Relaxed structures: P4/mbm Hf3Si2(110) on R-3m SnSb2Te4(0001)

4 cells of Hf3Si2(110) on 9 of SnSb2Te4(0001), with [001] along [10-10]; the film is strained by +3.0% and −1.3% in the plane and −0.4% along its normal. The learned potential PET-MAD placed the film on the substrate, for up to three pairs of terminations. DFT then relaxed up to 6 Å on each side of the interface, with the rest of the substrate held and the rest of the film rigid, and the same atoms of each slab alone.

The interface (72 Hf, 36 Sb, 48 Si, 18 Sn and 72 Te atoms), relaxed in r2SCAN+rVV10:
246
Lattice="0 7.5049 0 -19.4982 -3.7524 0 0 0 56" pbc="T T F"
Te -17.33 -2.498 7.173
Te -12.997 -2.498 7.173
Te -15.164 1.255 7.173
Te -10.831 1.255 7.173
Te -6.498 1.255 7.173
Te -2.165 1.255 7.173
Te -8.664 5.007 7.173
Te -4.331 5.007 7.173
Te 0.002 5.007 7.173
Sb -19.494 -3.746 8.838
Sb -17.328 0.007 8.838
Sb -12.995 0.007 8.838
Sb -8.662 0.007 8.838
Sb -4.329 0.007 8.838
Sb -15.161 3.759 8.838
Sb -10.828 3.759 8.838
Sb -6.495 3.759 8.838
Sb -2.162 3.759 8.838
Te -15.167 -1.249 10.821
Te -10.834 -1.249 10.821
Te -6.501 -1.249 10.821
Te -17.333 2.504 10.821
Te -13.001 2.504 10.821
Te -8.668 2.504 10.821
Te -4.335 2.504 10.821
Te -0.002 2.504 10.821
Te -2.168 6.256 10.821
Sn -17.332 -2.502 12.694
Sn -12.999 -2.502 12.694
Sn -15.165 1.251 12.694
Sn -10.832 1.251 12.694
Sn -6.499 1.251 12.694
Sn -2.167 1.251 12.694
Sn -8.666 5.003 12.694
Sn -4.333 5.003 12.694
Sn 0 5.003 12.694
Te -17.332 0 14.575
Te -12.999 0 14.575
Te -8.666 0 14.575
Te -4.333 0 14.575
Te 0 0 14.575
Te -15.165 3.752 14.575
Te -10.832 3.752 14.575
Te -6.499 3.752 14.575
Te -2.167 3.752 14.575
Sb -15.165 -1.251 16.55
Sb -10.832 -1.251 16.55
Sb -6.499 -1.251 16.55
Sb -17.332 2.502 16.55
Sb -12.999 2.502 16.55
Sb -8.666 2.502 16.55
Sb -4.333 2.502 16.55
Sb 0 2.502 16.55
Sb -2.167 6.254 16.55
Te -17.332 -2.502 18.208
Te -12.999 -2.502 18.208
Te -15.165 1.251 18.208
Te -10.832 1.251 18.208
Te -6.499 1.251 18.208
Te -2.167 1.251 18.208
Te -8.666 5.003 18.208
Te -4.333 5.003 18.208
Te 0 5.003 18.208
Te -17.332 0 21.284
Te -12.999 0 21.284
Te -8.666 0 21.284
Te -4.333 0 21.284
Te 0 0 21.284
Te -15.165 3.752 21.284
Te -10.832 3.752 21.284
Te -6.499 3.752 21.284
Te -2.167 3.752 21.284
Sb -15.165 -1.251 22.942
Sb -10.832 -1.251 22.942
Sb -6.499 -1.251 22.942
Sb -17.332 2.502 22.942
Sb -12.999 2.502 22.942
Sb -8.666 2.502 22.942
Sb -4.333 2.502 22.942
Sb 0 2.502 22.942
Sb -2.167 6.254 22.942
Te -17.332 -2.502 24.917
Te -12.999 -2.502 24.917
Te -15.165 1.251 24.917
Te -10.832 1.251 24.917
Te -6.499 1.251 24.917
Te -2.167 1.251 24.917
Te -8.666 5.003 24.917
Te -4.333 5.003 24.917
Te 0 5.003 24.917
Sn -17.332 0 26.797
Sn -12.999 0 26.797
Sn -8.666 0 26.797
Sn -4.333 0 26.797
Sn 0 0 26.797
Sn -15.165 3.752 26.797
Sn -10.832 3.752 26.797
Sn -6.499 3.752 26.797
Sn -2.167 3.752 26.797
Te -19.452 -1.232 28.513
Te -15.248 -1.229 28.629
Te -17.447 2.357 28.622
Te -8.589 2.473 28.617
Te -10.857 -1.236 28.664
Te -4.32 2.501 28.671
Te -13.068 2.552 28.668
Te -6.52 6.208 28.759
Te -2.184 6.395 28.752
Sb -9.486 4.518 30.424
Sb -5.868 0.919 30.49
Sb -16.138 -3.072 30.633
Sb -19.479 2.352 30.626
Sb -11.317 2.321 30.892
Sb -4.266 6.037 30.87
Sb -18.937 -2.345 31.137
Sb -12.424 4.283 32.751
Sb -15.032 -1.757 32.876
Te -15.032 1.948 32.899
Te -6.089 3.825 32.911
Te -2.648 -0.036 33.055
Te -7.5 0.035 33.594
Te -11.203 0.077 33.64
Te -1.572 3.764 33.614
Te -17.716 -0.019 33.652
Te -18.389 3.699 33.859
Te -9.429 3.757 33.89
Hf -14.096 0.076 34.823
Hf -4.721 0.018 34.938
Hf -14.227 3.773 34.97
Hf -4.337 3.77 34.993
Hf -6.971 5.443 35.442
Hf -11.709 -2.022 35.484
Hf -16.695 -1.948 35.454
Hf -2.087 1.706 35.481
Hf -16.691 1.949 35.458
Hf -11.734 2.118 35.496
Hf -6.976 2.106 35.46
Hf -2.083 5.835 35.472
Hf -19.165 0.01 36.235
Hf -9.368 0.039 36.223
Hf -19.167 3.775 36.493
Hf -9.351 3.779 36.579
Si -14.2 -1.796 36.735
Si -14.201 1.867 36.756
Si -4.525 1.878 36.755
Si -4.522 5.666 36.752
Si -17.91 -1.818 37.924
Hf -15.919 0.027 37.927
Hf -6.181 0.024 37.935
Hf -2.821 0.02 37.933
Si -17.911 1.859 37.925
Si -0.866 1.94 37.948
Hf -15.936 3.774 37.896
Hf -12.54 3.786 37.938
Hf -6.203 3.776 37.924
Hf -2.849 3.771 37.938
Si -0.865 5.601 37.946
Si -10.589 -1.791 37.966
Hf -12.561 0.026 37.971
Si -8.151 1.841 37.96
Si -10.594 1.851 37.97
Si -8.149 5.719 37.952
Si -14.255 -1.851 39.186
Si -14.251 1.901 39.194
Si -4.512 1.898 39.196
Si -4.513 5.652 39.194
Hf -19.133 0.022 39.645
Hf -9.373 0.025 39.671
Hf -19.129 3.773 39.658
Hf -9.369 3.78 39.696
Hf -16.692 -1.852 40.428
Hf -11.818 -1.854 40.429
Hf -16.692 1.901 40.428
Hf -11.818 1.899 40.429
Hf -6.943 1.901 40.428
Hf -2.069 1.899 40.429
Hf -6.943 5.653 40.428
Hf -2.069 5.651 40.429
Hf -14.255 0.024 41.183
Hf -4.506 0.024 41.183
Hf -14.255 3.776 41.183
Hf -4.506 3.776 41.183
Si -19.13 -1.853 41.669
Si -19.13 1.9 41.669
Si -9.381 1.9 41.669
Si -9.381 5.652 41.669
Si -15.465 -1.856 42.89
Si -13.046 -1.846 42.888
Hf -17.436 0.019 42.889
Hf -11.074 0.028 42.889
Hf -7.687 0.019 42.889
Hf -1.325 0.028 42.889
Si -15.465 1.896 42.89
Si -13.046 1.907 42.888
Si -5.716 1.896 42.89
Si -3.297 1.907 42.888
Hf -17.436 3.771 42.889
Hf -11.074 3.78 42.889
Hf -7.687 3.771 42.889
Hf -1.325 3.78 42.889
Si -5.716 5.648 42.89
Si -3.297 5.659 42.888
Si -19.131 -1.852 44.098
Si -19.131 1.901 44.098
Si -9.382 1.901 44.098
Si -9.382 5.653 44.098
Hf -14.256 0.025 44.587
Hf -4.507 0.025 44.587
Hf -14.256 3.777 44.587
Hf -4.507 3.777 44.587
Hf -16.693 -1.856 45.33
Hf -11.821 -1.853 45.333
Hf -16.693 1.897 45.33
Hf -11.821 1.9 45.333
Hf -6.944 1.897 45.33
Hf -2.072 1.9 45.333
Hf -6.944 5.649 45.33
Hf -2.072 5.652 45.333
Hf -19.131 0.023 46.129
Hf -9.382 0.023 46.129
Hf -19.131 3.776 46.129
Hf -9.382 3.776 46.129
Si -14.259 -1.852 46.541
Si -14.259 1.901 46.541
Si -4.51 1.901 46.541
Si -4.51 5.653 46.541
Si -17.936 -1.853 47.758
Si -10.577 -1.853 47.759
Hf -15.936 0.023 47.799
Hf -12.581 0.023 47.797
Hf -6.187 0.023 47.799
Hf -2.832 0.023 47.797
Si -17.936 1.899 47.758
Si -10.577 1.9 47.759
Si -8.187 1.899 47.758
Si -0.828 1.9 47.759
Hf -15.936 3.776 47.799
Hf -12.581 3.776 47.797
Hf -6.187 3.776 47.799
Hf -2.832 3.776 47.797
Si -8.187 5.652 47.758
Si -0.828 5.652 47.759
Si -14.257 -1.853 48.893
Si -14.257 1.899 48.893
Si -4.508 1.899 48.893
Si -4.508 5.652 48.893

The strained slab of P4/mbm Hf3Si2(110) alone (72 Hf and 48 Si atoms), relaxed in r2SCAN+rVV10:
120
Lattice="0 7.5049 0 -19.4982 -3.7524 0 0 0 28" pbc="T T F"
Hf -14.242 0.006 7.025
Hf -4.517 0.008 7.005
Hf -14.407 3.774 7.013
Hf -4.673 3.77 7.03
Hf -11.899 -2.086 7.548
Hf -16.755 -1.676 7.548
Hf -16.756 1.702 7.547
Hf -7.018 1.667 7.547
Hf -11.9 2.112 7.546
Hf -7.02 5.865 7.547
Hf -2.164 2.05 7.553
Hf -2.164 5.482 7.553
Hf -19.209 0.013 8.438
Hf -9.517 0.014 8.418
Hf -19.204 3.765 8.408
Hf -9.4 3.765 8.417
Si -14.331 -1.865 8.845
Si -14.332 1.893 8.839
Si -4.585 1.882 8.839
Si -4.587 5.649 8.843
Si -17.977 -1.862 10.017
Si -10.687 -1.888 10.02
Hf -16.017 0.014 10.035
Hf -12.611 0.014 9.99
Hf -6.26 0.014 10.047
Hf -2.876 0.014 9.996
Si -17.977 1.89 10.016
Si -10.688 1.915 10.019
Si -8.23 1.865 10.019
Si -0.939 1.888 10.016
Hf -16.043 3.765 9.993
Hf -12.659 3.765 10.046
Hf -6.305 3.765 9.988
Hf -2.899 3.765 10.027
Si -0.94 5.643 10.016
Si -8.23 5.667 10.02
Si -14.334 -1.861 11.268
Si -14.333 1.888 11.266
Si -4.583 1.893 11.265
Si -4.583 5.639 11.267
Hf -19.209 0.013 11.737
Hf -9.476 0.014 11.729
Hf -19.207 3.766 11.716
Hf -9.442 3.766 11.729
Hf -16.77 -1.862 12.494
Hf -11.896 -1.864 12.494
Hf -16.77 1.891 12.494
Hf -11.896 1.889 12.494
Hf -7.021 1.891 12.494
Hf -2.147 1.889 12.494
Hf -7.021 5.643 12.494
Hf -2.147 5.641 12.494
Hf -14.333 0.014 13.248
Hf -4.584 0.014 13.248
Hf -14.333 3.766 13.248
Hf -4.584 3.766 13.248
Si -19.208 -1.863 13.734
Si -19.208 1.89 13.734
Si -9.459 1.89 13.734
Si -9.459 5.642 13.734
Si -15.543 -1.866 14.956
Si -13.124 -1.855 14.954
Hf -17.514 0.009 14.955
Hf -11.152 0.018 14.954
Hf -7.765 0.009 14.955
Hf -1.403 0.018 14.954
Si -15.543 1.886 14.956
Si -13.124 1.897 14.954
Si -5.793 1.886 14.956
Si -3.375 1.897 14.954
Hf -17.514 3.761 14.955
Hf -11.152 3.77 14.954
Hf -7.765 3.761 14.955
Hf -1.403 3.77 14.954
Si -5.793 5.638 14.956
Si -3.375 5.649 14.954
Si -19.209 -1.862 16.164
Si -19.209 1.891 16.164
Si -9.46 1.891 16.164
Si -9.46 5.643 16.164
Hf -14.334 0.015 16.652
Hf -4.585 0.015 16.652
Hf -14.334 3.767 16.652
Hf -4.585 3.767 16.652
Hf -16.771 -1.866 17.395
Hf -11.899 -1.863 17.398
Hf -16.771 1.887 17.395
Hf -11.899 1.89 17.398
Hf -7.022 1.887 17.395
Hf -2.15 1.89 17.398
Hf -7.022 5.639 17.395
Hf -2.15 5.642 17.398
Hf -19.209 0.013 18.195
Hf -9.46 0.013 18.195
Hf -19.209 3.766 18.195
Hf -9.46 3.766 18.195
Si -14.337 -1.862 18.607
Si -14.337 1.891 18.607
Si -4.588 1.891 18.607
Si -4.588 5.643 18.607
Si -18.014 -1.863 19.824
Si -10.655 -1.863 19.824
Si -18.014 1.889 19.824
Si -10.655 1.89 19.824
Si -8.265 1.889 19.824
Si -0.905 1.89 19.824
Si -8.265 5.642 19.824
Si -0.905 5.642 19.824
Hf -16.014 0.013 19.864
Hf -12.659 0.013 19.863
Hf -6.265 0.013 19.864
Hf -2.91 0.013 19.863
Hf -16.014 3.766 19.864
Hf -12.659 3.766 19.863
Hf -6.265 3.766 19.864
Hf -2.91 3.766 19.863
Si -14.335 -1.863 20.959
Si -14.335 1.889 20.959
Si -4.585 1.889 20.959
Si -4.585 5.642 20.959

The interface (72 Hf, 36 Sb, 48 Si, 18 Sn and 72 Te atoms), relaxed in r2SCAN+rVV10:
246
Lattice="0 7.5049 0 -19.4982 -3.7524 0 0 0 53.76" pbc="T T F"
Te -17.33 -2.498 6.543
Te -12.997 -2.498 6.543
Te -15.164 1.255 6.543
Te -10.831 1.255 6.543
Te -6.498 1.255 6.543
Te -2.165 1.255 6.543
Te -8.664 5.007 6.543
Te -4.331 5.007 6.543
Te 0.002 5.007 6.543
Sb -19.494 -3.746 8.208
Sb -17.328 0.007 8.208
Sb -12.995 0.007 8.208
Sb -8.662 0.007 8.208
Sb -4.329 0.007 8.208
Sb -15.161 3.759 8.208
Sb -10.828 3.759 8.208
Sb -6.495 3.759 8.208
Sb -2.162 3.759 8.208
Te -15.167 -1.249 10.192
Te -10.834 -1.249 10.192
Te -6.501 -1.249 10.192
Te -17.333 2.504 10.192
Te -13.001 2.504 10.192
Te -8.668 2.504 10.192
Te -4.335 2.504 10.192
Te -0.002 2.504 10.192
Te -2.168 6.256 10.192
Sn -17.332 -2.502 12.065
Sn -12.999 -2.502 12.065
Sn -15.165 1.251 12.065
Sn -10.832 1.251 12.065
Sn -6.499 1.251 12.065
Sn -2.167 1.251 12.065
Sn -8.666 5.003 12.065
Sn -4.333 5.003 12.065
Sn 0 5.003 12.065
Te -17.332 0 13.945
Te -12.999 0 13.945
Te -8.666 0 13.945
Te -4.333 0 13.945
Te 0 0 13.945
Te -15.165 3.752 13.945
Te -10.832 3.752 13.945
Te -6.499 3.752 13.945
Te -2.167 3.752 13.945
Sb -15.165 -1.251 15.921
Sb -10.832 -1.251 15.921
Sb -6.499 -1.251 15.921
Sb -17.332 2.502 15.921
Sb -12.999 2.502 15.921
Sb -8.666 2.502 15.921
Sb -4.333 2.502 15.921
Sb 0 2.502 15.921
Sb -2.167 6.254 15.921
Te -17.332 -2.502 17.578
Te -12.999 -2.502 17.578
Te -15.165 1.251 17.578
Te -10.832 1.251 17.578
Te -6.499 1.251 17.578
Te -2.167 1.251 17.578
Te -8.666 5.003 17.578
Te -4.333 5.003 17.578
Te 0 5.003 17.578
Te -17.332 0 20.655
Te -12.999 0 20.655
Te -8.666 0 20.655
Te -4.333 0 20.655
Te 0 0 20.655
Te -15.165 3.752 20.655
Te -10.832 3.752 20.655
Te -6.499 3.752 20.655
Te -2.167 3.752 20.655
Sb -15.165 -1.251 22.312
Sb -10.832 -1.251 22.312
Sb -6.499 -1.251 22.312
Sb -17.332 2.502 22.312
Sb -12.999 2.502 22.312
Sb -8.666 2.502 22.312
Sb -4.333 2.502 22.312
Sb 0 2.502 22.312
Sb -2.167 6.254 22.312
Te -17.332 -2.502 24.287
Te -12.999 -2.502 24.287
Te -15.165 1.251 24.287
Te -10.832 1.251 24.287
Te -6.499 1.251 24.287
Te -2.167 1.251 24.287
Te -8.666 5.003 24.287
Te -4.333 5.003 24.287
Te 0 5.003 24.287
Sn -17.332 0 26.168
Sn -12.999 0 26.168
Sn -8.666 0 26.168
Sn -4.333 0 26.168
Sn 0 0 26.168
Sn -15.165 3.752 26.168
Sn -10.832 3.752 26.168
Sn -6.499 3.752 26.168
Sn -2.167 3.752 26.168
Te -4.395 2.448 27.901
Te -15.174 -1.255 28.043
Te -12.973 2.451 27.956
Te -6.32 6.168 28.032
Te -2.128 6.171 28.024
Te -10.819 -1.225 28.069
Te -0.155 2.463 28.062
Te -17.383 2.62 28.133
Te -8.609 2.607 28.087
Sb -17.351 -2.369 29.519
Sb -8.641 5.133 29.484
Sb -5.753 0.904 29.961
Sb -0.849 4.553 30.116
Sb -14.884 1.591 30.327
Sb -11.253 2.212 30.405
Sb -2.991 0.853 30.982
Sb -3.491 3.683 31.008
Te -12.783 -0.099 31.3
Sb -13.41 3.939 31.256
Te -9.318 0.213 32.394
Te -16.704 0.379 32.373
Te -16.71 3.992 32.444
Te -9.449 4.024 32.43
Te -0.385 2.243 32.585
Te -6.107 2.214 32.696
Te -5.416 5.956 32.938
Te -1.129 5.968 32.992
Si -3.413 0.922 33.593
Si -3.18 3.532 33.638
Si -13.029 0.28 33.823
Si -13.004 3.927 33.796
Hf -17.947 2.169 34.29
Hf -8.095 5.911 34.275
Hf -17.772 -1.604 34.368
Hf -8.27 2.144 34.355
Hf -15.449 0.34 34.949
Hf -0.837 0.453 34.934
Hf -10.595 0.198 34.957
Hf -5.729 0.38 34.972
Hf -15.436 3.954 34.965
Hf -5.701 3.974 34.959
Hf -0.805 3.954 34.956
Hf -10.61 4.097 34.973
Hf -3.263 5.924 35.501
Hf -13.06 -1.62 35.759
Hf -12.991 2.135 35.787
Hf -3.268 2.173 35.857
Si -17.904 0.303 36.207
Si -8.132 0.256 36.206
Si -17.924 4.017 36.205
Si -8.125 4.05 36.197
Hf -16.205 -1.6 37.377
Hf -9.829 -1.602 37.406
Si -4.479 0.242 37.42
Si -2.058 0.246 37.411
Si -14.238 0.276 37.432
Si -11.805 0.257 37.434
Hf -9.837 2.149 37.378
Hf -16.212 2.153 37.405
Hf -6.439 2.162 37.397
Hf -0.1 2.164 37.395
Si -14.236 4.017 37.44
Si -11.809 4.033 37.44
Si -4.477 4.083 37.42
Si -2.056 4.085 37.42
Hf -6.46 5.908 37.412
Hf -0.08 5.918 37.405
Si -17.897 0.278 38.654
Si -8.144 0.282 38.655
Si -17.899 4.036 38.655
Si -8.142 4.028 38.651
Hf -13.027 -1.6 39.134
Hf -13.016 2.148 39.137
Hf -3.267 2.16 39.126
Hf -3.266 5.914 39.124
Hf -15.457 0.278 39.887
Hf -10.582 0.28 39.887
Hf -5.708 0.278 39.887
Hf -0.833 0.28 39.887
Hf -15.457 4.031 39.887
Hf -10.582 4.033 39.887
Hf -5.708 4.031 39.887
Hf -0.833 4.033 39.887
Hf -17.894 -1.597 40.641
Hf -17.894 2.155 40.641
Hf -8.145 2.155 40.641
Hf -8.145 5.908 40.641
Si -13.019 0.279 41.127
Si -3.27 0.279 41.127
Si -13.019 4.032 41.127
Si -3.27 4.031 41.127
Si -19.103 -3.477 42.348
Hf -14.713 -1.593 42.347
Hf -11.326 -1.602 42.347
Si -19.103 0.275 42.348
Si -16.685 0.286 42.346
Si -9.354 0.275 42.348
Si -6.936 0.286 42.346
Hf -14.713 2.16 42.347
Hf -11.326 2.151 42.347
Hf -4.964 2.16 42.347
Hf -1.577 2.15 42.347
Si -16.685 4.039 42.346
Si -9.354 4.028 42.348
Si -6.936 4.039 42.346
Hf -4.964 5.912 42.347
Hf -1.577 5.903 42.347
Si -13.02 0.281 43.564
Si -3.271 0.281 43.564
Si -13.02 4.033 43.564
Si -3.271 4.033 43.564
Hf -17.895 -1.597 44.069
Hf -17.895 2.156 44.069
Hf -8.146 2.156 44.069
Hf -8.146 5.908 44.069
Hf -15.468 0.28 44.79
Hf -10.575 0.278 44.789
Hf -5.719 0.28 44.79
Hf -0.826 0.278 44.789
Hf -15.468 4.032 44.79
Hf -10.575 4.03 44.789
Hf -5.719 4.032 44.79
Hf -0.826 4.03 44.789
Hf -13.023 -1.597 45.616
Hf -13.023 2.155 45.616
Hf -3.274 2.155 45.616
Hf -3.274 5.908 45.616
Si -17.895 0.277 46.141
Si -8.146 0.277 46.141
Si -17.895 4.03 46.141
Si -8.146 4.03 46.141
Hf -16.132 -1.595 47.094
Hf -9.913 -1.597 47.093
Hf -16.132 2.157 47.094
Hf -9.913 2.155 47.093
Hf -6.383 2.157 47.094
Hf -0.164 2.155 47.093
Hf -6.383 5.91 47.094
Hf -0.164 5.908 47.093
Si -14.233 0.279 47.26
Si -11.809 0.28 47.259
Si -4.484 0.279 47.26
Si -2.06 0.28 47.259
Si -14.233 4.031 47.26
Si -11.809 4.032 47.259
Si -4.484 4.031 47.26
Si -2.06 4.032 47.259

The strained slab of P4/mbm Hf3Si2(110) alone (72 Hf and 48 Si atoms), relaxed in r2SCAN+rVV10:
120
Lattice="0 7.5049 0 -19.4982 -3.7524 0 0 0 26.88" pbc="T T F"
Si -13.012 0.278 6.718
Si -3.264 0.298 6.718
Si -13.013 4.027 6.717
Si -3.264 4.008 6.717
Hf -17.858 -1.601 7.248
Hf -17.917 2.153 7.246
Hf -8.159 2.153 7.25
Hf -8.119 5.905 7.242
Hf -10.563 0.223 7.821
Hf -15.462 0.338 7.821
Hf -5.713 0.293 7.822
Hf -0.814 0.32 7.822
Hf -15.462 3.968 7.822
Hf -5.713 4.013 7.822
Hf -0.814 3.985 7.821
Hf -10.564 4.082 7.821
Hf -3.257 5.905 8.636
Hf -13.037 -1.6 8.65
Hf -12.989 2.153 8.653
Hf -3.269 2.153 8.669
Si -17.887 0.276 9.099
Si -8.138 0.275 9.098
Si -17.887 4.029 9.099
Si -8.138 4.03 9.098
Hf -16.188 -1.599 10.284
Hf -9.832 -1.601 10.304
Si -14.243 0.282 10.312
Si -11.782 0.271 10.312
Si -4.494 0.272 10.312
Si -2.033 0.273 10.312
Hf -16.194 2.153 10.304
Hf -9.836 2.152 10.284
Hf -6.443 2.153 10.295
Hf -0.083 2.152 10.3
Si -14.243 4.024 10.312
Si -11.782 4.034 10.312
Si -4.494 4.035 10.312
Si -2.033 4.031 10.312
Hf -6.441 5.906 10.293
Hf -0.087 5.904 10.288
Si -17.887 0.275 11.54
Si -8.138 0.278 11.54
Si -17.887 4.03 11.54
Si -8.138 4.027 11.54
Hf -13.013 -1.6 12.02
Hf -13.012 2.153 12.02
Hf -3.264 2.152 12.02
Hf -3.263 5.905 12.02
Hf -15.45 0.275 12.774
Hf -10.575 0.277 12.774
Hf -5.701 0.275 12.774
Hf -0.826 0.277 12.774
Hf -15.45 4.028 12.774
Hf -10.575 4.03 12.774
Hf -5.701 4.028 12.774
Hf -0.826 4.03 12.774
Hf -17.887 -1.6 13.528
Hf -17.887 2.153 13.528
Hf -8.138 2.153 13.528
Hf -8.138 5.905 13.528
Si -13.013 0.276 14.014
Si -3.264 0.276 14.014
Si -13.013 4.029 14.014
Si -3.264 4.029 14.014
Si -19.097 -3.48 15.236
Hf -14.706 -1.596 15.234
Hf -11.319 -1.605 15.235
Si -19.097 0.273 15.236
Si -16.678 0.283 15.234
Si -9.348 0.273 15.236
Si -6.929 0.283 15.234
Hf -11.319 2.148 15.235
Hf -1.57 2.148 15.235
Hf -14.706 2.157 15.234
Hf -4.957 2.157 15.234
Si -16.678 4.036 15.234
Si -9.348 4.025 15.236
Si -6.929 4.036 15.234
Hf -4.957 5.909 15.234
Hf -1.57 5.9 15.235
Si -13.014 0.278 16.451
Si -3.264 0.278 16.451
Si -13.014 4.03 16.451
Si -3.264 4.03 16.451
Hf -17.888 -1.6 16.956
Hf -17.888 2.153 16.956
Hf -8.139 2.153 16.956
Hf -8.139 5.905 16.956
Hf -15.461 0.277 17.677
Hf -10.568 0.275 17.676
Hf -5.712 0.277 17.677
Hf -0.819 0.275 17.676
Hf -15.461 4.03 17.677
Hf -10.568 4.028 17.676
Hf -5.712 4.03 17.677
Hf -0.819 4.028 17.676
Hf -13.016 -1.6 18.503
Hf -13.016 2.153 18.503
Hf -3.267 2.153 18.503
Hf -3.267 5.905 18.503
Si -17.888 0.274 19.029
Si -8.139 0.274 19.029
Si -17.888 4.027 19.029
Si -8.139 4.027 19.029
Hf -16.126 -1.598 19.981
Hf -9.906 -1.6 19.98
Hf -16.126 2.154 19.981
Hf -9.906 2.153 19.98
Hf -6.377 2.154 19.981
Hf -0.157 2.153 19.98
Hf -6.377 5.907 19.981
Hf -0.157 5.905 19.98
Si -14.227 0.276 20.147
Si -11.802 0.277 20.146
Si -4.478 0.276 20.147
Si -2.053 0.277 20.146
Si -14.227 4.029 20.147
Si -11.802 4.029 20.146
Si -4.478 4.029 20.147
Si -2.053 4.029 20.146
